Relaxed structures: Ibam SiS2(010) on P-4m2 AlGaAs2(001) [zincblende (100)]

1 cell of SiS2(010) on 2 of AlGaAs2(001), with [100] along [110]; the film is strained by +2.3% and +1.3% in the plane and −2.2% along its normal. The learned potential PET-MAD placed the film on the substrate, for up to three pairs of terminations. DFT then relaxed up to 6 Å on each side of the interface, with the rest of the substrate held and the rest of the film rigid, and the same atoms of each slab alone.

The interface (8 Al, 16 As, 8 Ga, 16 S and 8 Si atoms), relaxed in r2SCAN+rVV10:
56
Lattice="3.9959 3.9959 0 -3.9959 3.9959 0 0 0 53.76" pbc="T T F"
Ga 0 0 7.367
As -0.003 2.283 7.415
As 0 5.709 7.419
Al -1.999 5.991 8.91
Al 1.997 5.99 8.912
As -2.003 3.994 10.348
As 2.004 3.992 10.348
Ga 0 0 11.761
Ga 0 3.996 11.761
As 0 1.998 13.182
As 0 5.994 13.182
Al -1.998 1.998 14.597
Al 1.998 1.998 14.597
As -1.998 3.996 16.012
As 1.998 3.996 16.012
Ga 0 0 17.433
Ga 0 3.996 17.433
As 0 1.998 18.854
As 0 5.994 18.854
Al -1.998 1.998 20.269
Al 1.998 1.998 20.269
As -1.998 3.996 21.684
As 1.998 3.996 21.684
Ga 0.001 0 23.104
Ga 0 3.996 23.093
As 0.008 2.007 24.513
As -0.003 5.985 24.513
Al -1.994 1.998 25.926
Al -1.995 5.995 25.951
As -2.284 3.978 27.429
As 2.29 4.013 27.429
Ga 0.003 4 27.64
S 0.168 2.142 30.144
S -0.104 5.811 30.137
Si -1.965 5.976 31.205
Si 0.035 3.978 31.256
S 1.874 3.797 32.331
S -1.801 4.163 32.335
S -0.12 1.792 34.773
S 0.224 6.133 34.771
Si -1.946 1.963 35.877
Si -3.947 3.96 35.878
S -2.123 3.787 36.984
S 2.219 4.133 36.98
S 0.224 2.137 39.413
S -0.12 5.788 39.416
Si 0.049 3.96 40.52
Si -1.946 5.959 40.519
S 1.873 3.787 41.627
S -1.777 4.133 41.623
S -0.135 1.777 44.135
S 0.231 6.138 44.135
Si -1.951 1.958 45.256
Si -3.949 3.957 45.256
S -2.147 3.761 46.398
S 2.234 4.147 46.389

The strained slab of Ibam SiS2(010) alone (16 S and 8 Si atoms), relaxed in r2SCAN+rVV10:
24
Lattice="3.9959 3.9959 0 -3.9959 3.9959 0 0 0 30.24" pbc="T T F"
S 0.256 2.144 6.923
S -0.129 5.753 6.919
Si 0.066 3.949 8.059
Si -1.933 5.946 8.057
S 1.882 3.766 9.181
S -1.75 4.131 9.179
S -0.105 1.778 11.697
S 0.239 6.12 11.695
Si -1.932 1.95 12.801
Si -3.932 3.947 12.801
S -2.108 3.774 13.908
S 2.234 4.12 13.904
S 0.239 2.124 16.337
S -0.105 5.774 16.339
Si 0.064 3.947 17.444
Si -1.932 5.946 17.443
S -1.762 4.12 18.546
S 1.888 3.774 18.55
S -0.121 1.764 21.058
S 0.245 6.125 21.059
Si -1.936 1.945 22.179
Si -3.935 3.944 22.18
S -2.132 3.748 23.321
S 2.249 4.134 23.312
